Relaxed structures from a DFT study of NiCp2 adsorbed on α-cristobalite SiO2(101) with 4.9 single silanols per nm²

They can include metastable forms and reference structures, such as a clean host or a free molecule. Learned potentials proposed many of the starting structures, and made any amorphous part.

A slab (C10H26NiO64Si32, net moment 2 μB), relaxed in r2SCAN+rVV10 with the first 40 atoms held:
133
Lattice="12.8567 0 0 -2.0524 12.6918 0 0 0 29" pbc="T T F"
H 7.08 2.814 5
H 3.353 5.987 5
H -0.375 9.16 5
H 8.755 12.333 5
H 1.73 0.184 5.474
H 10.859 3.357 5.474
H 7.132 6.53 5.474
H 3.405 9.703 5.474
O 5.86 1.102 6.332
O 2.133 4.275 6.332
O 11.262 7.448 6.332
O 7.535 10.621 6.332
Si 6.589 2.542 6.355
Si 2.862 5.715 6.355
Si -0.866 8.888 6.355
Si 8.264 12.061 6.355
Si 2.254 0.294 6.843
O 9.267 0.518 6.773
Si 11.383 3.467 6.843
O 5.539 3.691 6.773
Si 7.656 6.64 6.843
O 1.812 6.864 6.773
Si 3.929 9.813 6.843
O 10.941 10.037 6.773
O 0 2.816 6.898
O 9.129 5.989 6.898
O 5.402 9.162 6.898
O 1.675 12.335 6.898
Si 5.232 0.017 7.345
O 2.383 1.84 7.29
Si 1.505 3.19 7.345
O 11.512 5.013 7.29
Si 10.634 6.363 7.345
O 7.785 8.186 7.29
Si 6.907 9.536 7.345
O 4.058 11.358 7.29
O 7.806 2.577 7.414
O 4.078 5.75 7.414
O 0.351 8.923 7.414
O 9.48 12.096 7.414
Si 9.103 1.722 7.839
Si 5.379 4.891 7.849
O 10.41 2.671 7.866
O 6.679 5.85 7.862
Si 1.651 8.064 7.856
O 2.953 9.02 7.863
Si 10.778 11.238 7.856
O -0.774 12.191 7.865
O 5.246 0.647 8.83
O 1.539 3.802 8.837
O 10.678 7.014 8.818
O 6.912 10.171 8.832
O 8.863 1.15 9.325
O 5.211 4.29 9.337
O 1.469 7.49 9.357
O 10.571 10.686 9.363
O 9.248 5.312 10.201
Si 4.584 0.397 10.278
O 0.136 2.137 10.31
Si 0.916 3.557 10.302
Si 10.016 6.735 10.255
O 5.466 8.527 10.274
Si 6.263 9.932 10.289
O 1.746 11.671 10.253
O 3.575 1.606 10.631
O -0.114 4.761 10.624
O 8.975 7.919 10.599
O 5.274 11.147 10.667
Si 9.409 1.352 10.828
Si 5.708 4.518 10.862
Si 1.95 7.687 10.894
Si 11.056 10.852 10.9
O 10.865 0.678 10.963
O 7.184 3.907 11.107
O 3.42 7.07 11.135
O -0.326 10.238 11.097
O 9.574 2.906 11.232
O 5.827 6.09 11.195
Si 8.731 4.279 11.344
O 2.056 9.252 11.278
O 5.744 0.396 11.402
Si 12.372 1.094 11.379
O 2.078 3.587 11.422
O 11.171 6.749 11.387
Si 4.968 7.444 11.382
O 7.448 9.925 11.396
Si 1.212 10.624 11.376
O -1.705 12.4 11.358
Si 8.752 9.037 11.747
O 8.365 0.613 11.814
Si 3.414 2.738 11.79
O 4.668 3.756 11.826
Si -0.361 5.892 11.755
O 0.9 6.899 11.842
O 10.027 10.027 11.843
Si 5.045 12.302 11.783
O 12.477 1.848 12.817
O 8.964 4.969 12.806
O 1.355 11.303 12.849
O 5.193 8.04 12.876
H 8.044 11.745 13.009
H 9.877 4.941 13.129
O -0.721 5.175 13.174
H 6.113 8.084 13.169
O 8.415 8.307 13.167
H 2.238 11.324 13.236
H 2.95 1.17 13.305
O 3.305 2.062 13.253
H -0.319 4.314 13.337
H 8.72 7.397 13.267
O 4.774 11.701 13.264
H 12.122 1.383 13.585
H 5.522 11.451 13.819
C 8.395 12.2 13.921
H 9.027 1.212 14.217
H 10.143 10.925 14.467
C 9.888 0.657 14.556
C 9.518 11.777 14.686
H 5.708 9.637 14.952
C 10.667 0.937 15.712
C 6.151 10.089 15.828
C 9.652 12.66 15.791
Ni 7.696 11.645 15.861
H 7.919 8.785 16.215
H 4.796 11.816 16.248
H 10.485 1.732 16.419
C 7.305 9.62 16.512
C 5.657 11.226 16.526
H 10.395 12.591 16.571
C 7.519 10.461 17.637
C 6.503 11.457 17.643
H 8.322 10.371 18.353
H 6.399 12.255 18.362

A slab (C10H26NiO64Si32, net moment 2 μB), relaxed in r2SCAN+rVV10 with the first 40 atoms held:
133
Lattice="12.8567 0 0 -2.0524 12.6918 0 0 0 29" pbc="T T F"
H 7.08 2.814 5
H 3.353 5.987 5
H -0.375 9.16 5
H 8.755 12.333 5
H 1.73 0.184 5.474
H 10.859 3.357 5.474
H 7.132 6.53 5.474
H 3.405 9.703 5.474
O 5.86 1.102 6.332
O 2.133 4.275 6.332
O 11.262 7.448 6.332
O 7.535 10.621 6.332
Si 6.589 2.542 6.355
Si 2.862 5.715 6.355
Si -0.866 8.888 6.355
Si 8.264 12.061 6.355
Si 2.254 0.294 6.843
O 9.267 0.518 6.773
Si 11.383 3.467 6.843
O 5.539 3.691 6.773
Si 7.656 6.64 6.843
O 1.812 6.864 6.773
Si 3.929 9.813 6.843
O 10.941 10.037 6.773
O 0 2.816 6.898
O 9.129 5.989 6.898
O 5.402 9.162 6.898
O 1.675 12.335 6.898
Si 5.232 0.017 7.345
O 2.383 1.84 7.29
Si 1.505 3.19 7.345
O 11.512 5.013 7.29
Si 10.634 6.363 7.345
O 7.785 8.186 7.29
Si 6.907 9.536 7.345
O 4.058 11.358 7.29
O 7.806 2.577 7.414
O 4.078 5.75 7.414
O 0.351 8.923 7.414
O 9.48 12.096 7.414
Si 5.375 4.895 7.841
Si 9.106 1.72 7.853
O 10.409 2.674 7.865
O 6.683 5.843 7.865
Si 1.651 8.065 7.85
O 2.952 9.023 7.864
Si 10.775 11.236 7.85
O -0.774 12.187 7.866
O 5.25 0.618 8.848
O 1.527 3.818 8.832
O 10.685 6.984 8.832
O 6.955 10.186 8.818
O 5.14 4.327 9.331
O 1.475 7.484 9.347
O 10.54 10.655 9.338
O 8.913 1.162 9.358
O 5.544 8.474 10.203
Si 4.64 0.383 10.324
O 0.149 2.104 10.262
Si 0.896 3.541 10.29
O 9.293 5.295 10.277
Si 10.067 6.716 10.294
Si 6.309 9.9 10.261
O 1.767 11.68 10.333
O 9.027 7.904 10.63
O 5.27 11.081 10.617
O 3.653 1.604 10.691
O -0.139 4.724 10.66
Si 5.705 4.52 10.83
Si 9.423 1.332 10.886
O 7.167 3.851 10.941
Si 1.985 7.673 10.872
Si 11.071 10.812 10.858
O -0.318 10.151 10.985
O 10.898 0.711 11.069
O 3.468 7.07 11.075
O 5.86 6.073 11.242
O 9.521 2.882 11.338
Si 5.01 7.444 11.339
O 2.079 9.233 11.283
O -1.643 12.366 11.274
O 5.823 0.368 11.43
Si 12.441 1.06 11.372
O 2.07 3.56 11.401
Si 8.676 4.259 11.352
O 11.232 6.731 11.412
O 7.474 9.905 11.38
Si 1.193 10.581 11.365
O 8.398 0.527 11.84
Si 3.415 2.765 11.795
O 4.684 3.767 11.829
Si -0.3 5.875 11.798
O 0.965 6.879 11.832
Si 8.782 9.034 11.762
O 10.056 10.028 11.847
Si 5.097 12.194 11.784
O 8.784 5.016 12.792
O 5.194 8.14 12.804
O 1.304 11.255 12.841
O 12.573 1.72 12.853
H 6.563 2.305 12.992
H 6.1 8.16 13.145
H 0.604 1.801 13.22
O 8.426 8.317 13.18
H 4.8 10.529 13.227
O 4.962 11.479 13.23
O 3.128 2.169 13.277
O -0.417 5.232 13.276
H 8.771 7.425 13.307
H 11.978 4.393 13.358
H 8.451 4.521 13.552
H 1.039 10.732 13.6
H 3.863 1.794 13.775
C 6.859 2.723 13.94
H 8.723 1.591 14.416
H 5.252 4.222 14.356
H 2.624 12.479 14.535
C 8.011 2.354 14.692
C 6.165 3.737 14.665
C 4.939 0.172 15.511
Ni 6.203 1.913 15.809
C 8.026 3.136 15.88
C 6.887 3.987 15.864
H 4.814 11.822 15.908
H 3.291 1.61 15.996
C 4.05 12.504 16.245
C 4.218 1.132 16.277
H 6.609 4.689 16.635
H 8.759 3.074 16.669
C 6.099 0.546 17.462
C 4.937 1.366 17.479
H 6.855 0.503 18.231
H 4.656 2.053 18.262

A slab (C10H26NiO64Si32, net moment 2 μB), relaxed in r2SCAN+rVV10 with the first 40 atoms held:
133
Lattice="12.8567 0 0 -2.0524 12.6918 0 0 0 29" pbc="T T F"
H 7.08 2.814 5
H 3.353 5.987 5
H -0.375 9.16 5
H 8.755 12.333 5
H 1.73 0.184 5.474
H 10.859 3.357 5.474
H 7.132 6.53 5.474
H 3.405 9.703 5.474
O 5.86 1.102 6.332
O 2.133 4.275 6.332
O 11.262 7.448 6.332
O 7.535 10.621 6.332
Si 6.589 2.542 6.355
Si 2.862 5.715 6.355
Si -0.866 8.888 6.355
Si 8.264 12.061 6.355
Si 2.254 0.294 6.843
O 9.267 0.518 6.773
Si 11.383 3.467 6.843
O 5.539 3.691 6.773
Si 7.656 6.64 6.843
O 1.812 6.864 6.773
Si 3.929 9.813 6.843
O 10.941 10.037 6.773
O 0 2.816 6.898
O 9.129 5.989 6.898
O 5.402 9.162 6.898
O 1.675 12.335 6.898
Si 5.232 0.017 7.345
O 2.383 1.84 7.29
Si 1.505 3.19 7.345
O 11.512 5.013 7.29
Si 10.634 6.363 7.345
O 7.785 8.186 7.29
Si 6.907 9.536 7.345
O 4.058 11.358 7.29
O 7.806 2.577 7.414
O 4.078 5.75 7.414
O 0.351 8.923 7.414
O 9.48 12.096 7.414
Si 9.103 1.723 7.84
O 10.41 2.671 7.865
Si 5.379 4.891 7.85
O 6.679 5.85 7.862
Si 1.65 8.064 7.854
O 2.953 9.018 7.864
Si 10.779 11.238 7.854
O -0.775 12.193 7.865
O 5.252 0.647 8.831
O 1.534 3.797 8.84
O 10.685 7.012 8.818
O 6.911 10.163 8.836
O 8.871 1.151 9.326
O 5.208 4.294 9.338
O 1.45 7.491 9.352
O 10.581 10.679 9.36
O 9.229 5.325 10.196
Si 10.009 6.741 10.249
O 1.733 11.669 10.228
Si 4.581 0.39 10.273
O 0.087 2.162 10.313
Si 0.901 3.564 10.303
O 5.455 8.531 10.289
Si 6.261 9.933 10.296
O 3.571 1.599 10.625
O -0.115 4.781 10.618
O 8.977 7.937 10.578
O 5.286 11.161 10.668
Si 9.39 1.364 10.838
Si 5.693 4.519 10.868
Si 1.939 7.687 10.886
Si 11.055 10.857 10.898
O 10.839 0.677 11.011
O 7.171 3.913 11.116
O 3.403 7.054 11.105
O -0.326 10.254 11.125
O 9.57 2.923 11.226
O 5.809 6.091 11.21
Si 8.718 4.291 11.341
O 2.057 9.252 11.268
O -1.713 12.413 11.336
O 5.724 0.376 11.412
Si 12.356 1.102 11.38
O 2.06 3.579 11.425
O 11.155 6.752 11.39
Si 4.942 7.444 11.384
O 7.444 9.915 11.407
Si 1.224 10.628 11.367
Si 8.757 9.037 11.743
O 8.33 0.651 11.818
Si 3.394 2.724 11.787
O 4.647 3.748 11.82
Si -0.371 5.905 11.755
O 0.885 6.917 11.845
O 10.021 10.043 11.843
Si 5.04 12.304 11.796
O 12.47 1.828 12.832
O 8.956 4.989 12.8
O 1.412 11.324 12.829
O 5.099 8.035 12.884
H 8.215 11.848 13.028
H 9.87 4.963 13.12
O 3.22 2.038 13.239
O -0.727 5.183 13.173
H 8.704 7.352 13.214
H 5.996 8.156 13.216
O 8.457 8.283 13.157
H 2.277 11.239 13.249
H 3.25 1.078 13.294
H -0.309 4.332 13.343
O 4.783 11.682 13.268
H 12.325 1.281 13.616
H 5.55 11.481 13.819
H -1.009 12.177 13.774
C 7.992 12.016 14.07
H 10.05 1.556 14.237
C 9.952 0.591 14.714
C -1.29 12.097 14.812
H 7.794 9.944 14.876
C 7.744 11.009 15.046
H -1.593 9.903 15.059
H 0.826 1.522 15.529
C -1.58 10.888 15.498
Ni 9.521 12.148 15.582
C 0.642 0.479 15.739
C 9.657 0.365 16.085
C 7.506 11.656 16.289
H 9.532 1.126 16.84
C 10.982 11.211 16.85
C -1.774 12.621 16.999
H 7.315 11.165 17.231
H 10.708 10.511 17.624
H 0.102 0.486 17.906

A slab (C10H26NiO64Si32, net moment 2 μB), relaxed in r2SCAN+rVV10 with the first 40 atoms held:
133
Lattice="12.8567 0 0 -2.0524 12.6918 0 0 0 29" pbc="T T F"
H 7.08 2.814 5
H 3.353 5.987 5
H -0.375 9.16 5
H 8.755 12.333 5
H 1.73 0.184 5.474
H 10.859 3.357 5.474
H 7.132 6.53 5.474
H 3.405 9.703 5.474
O 5.86 1.102 6.332
O 2.133 4.275 6.332
O 11.262 7.448 6.332
O 7.535 10.621 6.332
Si 6.589 2.542 6.355
Si 2.862 5.715 6.355
Si -0.866 8.888 6.355
Si 8.264 12.061 6.355
Si 2.254 0.294 6.843
O 9.267 0.518 6.773
Si 11.383 3.467 6.843
O 5.539 3.691 6.773
Si 7.656 6.64 6.843
O 1.812 6.864 6.773
Si 3.929 9.813 6.843
O 10.941 10.037 6.773
O 0 2.816 6.898
O 9.129 5.989 6.898
O 5.402 9.162 6.898
O 1.675 12.335 6.898
Si 5.232 0.017 7.345
O 2.383 1.84 7.29
Si 1.505 3.19 7.345
O 11.512 5.013 7.29
Si 10.634 6.363 7.345
O 7.785 8.186 7.29
Si 6.907 9.536 7.345
O 4.058 11.358 7.29
O 7.806 2.577 7.414
O 4.078 5.75 7.414
O 0.351 8.923 7.414
O 9.48 12.096 7.414
Si 1.648 8.068 7.84
Si 10.782 11.237 7.849
Si 9.106 1.718 7.856
O 10.407 2.674 7.864
Si 5.376 4.892 7.856
O 6.68 5.845 7.865
O 2.956 9.016 7.866
O -0.775 12.196 7.862
O 5.281 0.668 8.817
O 1.51 3.826 8.832
O 10.645 6.993 8.831
O 6.94 10.147 8.838
O 1.406 7.498 9.327
O 10.615 10.634 9.336
O 8.924 1.14 9.355
O 5.169 4.338 9.361
O 1.802 11.65 10.193
Si 4.617 0.384 10.252
O 0.057 2.185 10.272
Si 0.862 3.587 10.289
O 9.208 5.328 10.266
Si 9.991 6.747 10.283
O 5.55 8.476 10.318
Si 6.321 9.9 10.305
O 3.568 1.563 10.592
O 8.984 7.957 10.639
O 5.287 11.101 10.627
O -0.121 4.806 10.671
Si 1.957 7.697 10.829
Si 9.407 1.337 10.892
Si 5.657 4.499 10.898
Si -1.74 10.866 10.859
O 3.413 7.021 10.958
O 10.877 0.718 11.131
O 7.133 3.887 11.091
O -0.265 10.253 11.103
O 2.125 9.25 11.236
O -1.62 12.44 11.187
O 9.515 2.903 11.273
Si 1.282 10.624 11.341
O 5.769 0.401 11.385
Si 12.423 1.097 11.377
O 2.049 3.571 11.395
Si 8.67 4.273 11.379
O 5.749 6.046 11.36
O 11.158 6.75 11.401
Si 4.918 7.432 11.38
O 7.485 9.936 11.423
Si 3.352 2.679 11.742
O 8.356 0.551 11.84
O 4.63 3.665 11.836
Si -0.35 5.959 11.787
O 0.922 6.958 11.824
Si 8.823 9.092 11.794
O 10.078 10.109 11.828
Si 5.042 12.237 11.755
O 5.012 8.181 12.823
O 1.514 11.321 12.8
O -0.208 1.689 12.872
O 8.801 4.937 12.859
H 2.692 5.371 12.992
H 2.427 11.294 13.123
H 0.711 1.728 13.167
O 3.019 1.946 13.161
H 9.685 4.991 13.241
O 4.679 11.525 13.177
H 3.316 1.032 13.251
O -0.625 5.358 13.267
H 8.271 7.584 13.34
O 8.721 8.429 13.263
H 5.089 10.67 13.348
H 4.572 7.749 13.568
H 0.123 5.107 13.822
C 3.051 5.779 13.923
H 1.694 7.526 14.261
H 4.736 4.415 14.448
C 2.53 6.929 14.59
C 4.142 5.282 14.69
H 0.253 3.268 14.867
C 0.712 3.679 15.754
Ni 2.309 5.179 15.839
C 4.294 6.118 15.827
C 3.302 7.135 15.767
H 2.429 2.299 16.105
H -0.58 5.442 16.225
C 1.844 3.147 16.429
C 0.259 4.813 16.485
H 3.142 7.91 16.501
H 5.023 5.991 16.613
C 2.085 3.944 17.579
C 1.108 4.977 17.612
H 2.883 3.803 18.292
H 1.031 5.756 18.355

A slab (C10H26NiO64Si32, net moment 2 μB), relaxed in r2SCAN+rVV10 with the first 40 atoms held:
133
Lattice="12.8567 0 0 -2.0524 12.6918 0 0 0 29" pbc="T T F"
H 7.08 2.81 5
H 3.35 5.99 5
H -0.38 9.16 5
H 8.76 12.33 5
H 1.73 0.18 5.47
H 10.86 3.36 5.47
H 7.13 6.53 5.47
H 3.4 9.7 5.47
O 5.86 1.1 6.33
O 2.13 4.28 6.33
O 11.26 7.45 6.33
O 7.54 10.62 6.33
Si 6.59 2.54 6.36
Si 2.86 5.72 6.36
Si -0.87 8.89 6.36
Si 8.26 12.06 6.36
Si 2.25 0.29 6.84
O 9.27 0.52 6.77
Si 11.38 3.47 6.84
O 5.54 3.69 6.77
Si 7.66 6.64 6.84
O 1.81 6.86 6.77
Si 3.93 9.81 6.84
O 10.94 10.04 6.77
O 0 2.82 6.9
O 9.13 5.99 6.9
O 5.4 9.16 6.9
O 1.68 12.34 6.9
Si 5.23 0.02 7.34
O 2.38 1.84 7.29
Si 1.5 3.19 7.34
O 11.51 5.01 7.29
Si 10.63 6.36 7.34
O 7.78 8.19 7.29
Si 6.91 9.54 7.34
O 4.06 11.36 7.29
O 7.81 2.58 7.41
O 4.08 5.75 7.41
O 0.35 8.92 7.41
O 9.48 12.1 7.41
Si 9.104 1.721 7.846
Si 5.381 4.893 7.848
O 10.41 2.67 7.862
O 6.684 5.848 7.857
Si 1.648 8.063 7.851
O 2.952 9.015 7.861
Si 10.773 11.24 7.85
O -0.773 12.184 7.866
O 5.269 0.628 8.835
O 1.541 3.799 8.836
O 10.684 7.007 8.814
O 6.933 10.18 8.821
O 8.867 1.157 9.337
O 5.206 4.329 9.349
O 1.44 7.501 9.353
O 10.539 10.686 9.351
O 9.262 5.291 10.194
Si 10.023 6.719 10.249
O 5.483 8.499 10.221
Si 4.632 0.378 10.294
O 0.117 2.118 10.271
Si 0.908 3.534 10.293
Si 6.272 9.914 10.265
O 1.778 11.657 10.278
O 3.623 1.591 10.629
O -0.126 4.731 10.624
O 8.979 7.902 10.585
O 5.261 11.114 10.629
Si 9.394 1.339 10.855
Si 5.693 4.535 10.881
Si 1.925 7.672 10.889
Si 11.034 10.838 10.882
O 10.859 0.679 10.986
O -0.344 10.211 11.037
O 7.173 3.931 11.111
O 3.408 7.075 11.084
O 9.546 2.896 11.266
O 5.801 6.101 11.271
O 2.009 9.226 11.329
O 5.785 0.373 11.425
Si 12.373 1.087 11.365
O 2.067 3.55 11.418
Si 8.724 4.281 11.351
O 11.18 6.739 11.38
Si 4.945 7.466 11.355
O 7.441 9.894 11.384
Si 1.187 10.616 11.363
O -1.712 12.384 11.353
Si 8.747 9.014 11.739
O 8.37 0.576 11.835
Si 3.409 2.714 11.782
O 4.652 3.751 11.826
Si -0.369 5.859 11.759
O 0.904 6.853 11.84
O 10.019 10.012 11.839
Si 5.076 12.234 11.793
O 12.485 1.844 12.801
O 8.949 5.011 12.796
O 5.091 8.17 12.819
O 1.36 11.361 12.801
H 9.851 4.968 13.146
O 8.434 8.258 13.149
O 3.203 2.007 13.223
O -0.741 5.143 13.172
H 8.634 7.313 13.176
H 5.984 8.218 13.182
H -0.848 8.693 13.152
H 3.546 1.112 13.312
H -0.368 4.266 13.327
H 4.655 10.634 13.282
O 4.975 11.541 13.25
H -0.169 1.323 13.587
H 0.95 10.949 13.574
H -0.716 12.457 13.582
C -0.671 8.639 14.215
H 1.531 9.013 14.401
H 9.688 11.655 14.372
C -1.032 12.281 14.598
C 0.575 8.838 14.875
H 10.154 8.206 15.021
C 10.527 11.87 15.018
C 11.205 8.365 15.205
Ni -0.874 10.338 15.545
C -0.208 12.388 15.755
H 0.829 12.69 15.771
C 0.359 8.692 16.273
C 10.552 11.728 16.43
C -1.014 8.395 16.475
C -0.996 12.043 16.883
H 1.108 8.796 17.043
H 9.728 11.405 17.047
H 11.362 8.243 17.429
H -0.656 12.015 17.907
